Relaxed surfaces of Sr4MnAs4 (P42/nmc)

Miller indices refer to the conventional cell with roughly a = 9.0 Å, c = 6.5 Å. A slab's termination, or an adsorbate's site, needn't be the most stable one. Unless it was free, the lattice is the bulk crystal's, which may come from another functional.

A (110) slab (16 As, 4 Mn and 16 Sr atoms, net moment 12 μB), relaxed in r2SCAN:
36
Lattice="6.5148 0 0 0 12.7328 0 0 0 25.2092" pbc="T T F"
Sr 6.112 1.376 7.787
Sr 3.66 4.99 7.787
Sr 0.402 7.743 7.787
Sr 2.855 11.357 7.787
As 2.974 1.778 7.96
As 0.284 4.589 7.96
As 3.541 8.144 7.96
As 6.231 10.955 7.96
Mn 1.629 3.183 9.395
Mn 4.886 9.55 9.395
As 0.347 1.71 10.859
As 2.91 4.656 10.859
As 6.168 8.077 10.859
As 3.605 11.023 10.859
Sr 3.679 1.481 11.159
Sr 6.094 4.885 11.159
Sr 2.836 7.848 11.159
Sr 0.421 11.251 11.159
Sr 0.421 1.481 14.05
Sr 2.836 4.885 14.05
Sr 6.094 7.848 14.05
Sr 3.679 11.251 14.05
As 3.605 1.71 14.351
As 6.168 4.656 14.351
As 2.91 8.077 14.351
As 0.347 11.023 14.351
Mn 4.886 3.183 15.814
Mn 1.629 9.55 15.814
As 6.231 1.778 17.249
As 3.541 4.589 17.249
As 0.284 8.144 17.249
As 2.974 10.955 17.249
Sr 2.855 1.376 17.422
Sr 0.402 4.99 17.422
Sr 3.66 7.743 17.422
Sr 6.112 11.357 17.422

A (210) slab (24 As, 6 Mn and 24 Sr atoms, net moment 18 μB), relaxed in r2SCAN with the first 28 atoms held:
54
Lattice="6.5148 0 0 0 20.1323 0 0 0 29.8211" pbc="T T F"
Mn 1.629 7.046 11.891
Sr 0.43 2.095 12.055
As 3.598 12.167 12.066
As 0.341 5.209 12.809
Sr 2.828 15.263 12.815
Sr 3.687 4.869 12.979
As 6.174 14.923 12.985
As 2.917 7.965 13.728
Sr 6.085 18.037 13.74
Mn 4.886 13.086 13.904
Sr 6.085 8.135 14.068
As 2.917 18.207 14.08
Sr 3.687 1.171 14.828
As 6.174 11.249 14.823
As 0.341 0.831 14.998
Sr 2.828 10.909 14.993
As 3.598 14.005 15.741
Sr 0.43 3.944 15.753
Mn 1.629 19.126 15.917
As 3.598 4.114 16.093
Sr 0.43 14.175 16.081
Sr 2.828 7.211 16.842
As 0.341 17.288 16.836
As 6.174 6.871 17.012
Sr 3.687 16.948 17.006
Sr 6.085 9.984 17.766
As 2.917 20.044 17.755
Mn 4.886 5.033 17.93
Sr 0.408 0.049 7.829
As 3.488 0.225 8.151
As 6.247 2.866 8.929
Sr 2.876 3.329 8.923
Sr 6.124 5.89 9.775
Mn 4.882 1.078 9.87
As 2.987 6.22 10.061
As 6.198 19.367 10.749
Sr 3.661 9.265 10.9
As 0.298 8.848 10.96
Sr 2.848 19.162 11.095
As 3.603 1.988 11.735
Sr 0.407 11.883 11.799
Sr 6.108 0.197 18.022
As 2.912 10.092 18.086
Sr 3.667 13.05 18.726
Sr 2.854 2.815 18.921
As 6.217 3.232 18.861
As 0.317 12.844 19.072
As 3.528 5.859 19.76
Sr 0.391 6.19 20.046
Mn 1.633 11.002 19.951
Sr 3.639 8.751 20.898
As 0.268 9.213 20.892
As 3.027 11.855 21.67
Sr 6.106 12.031 21.992
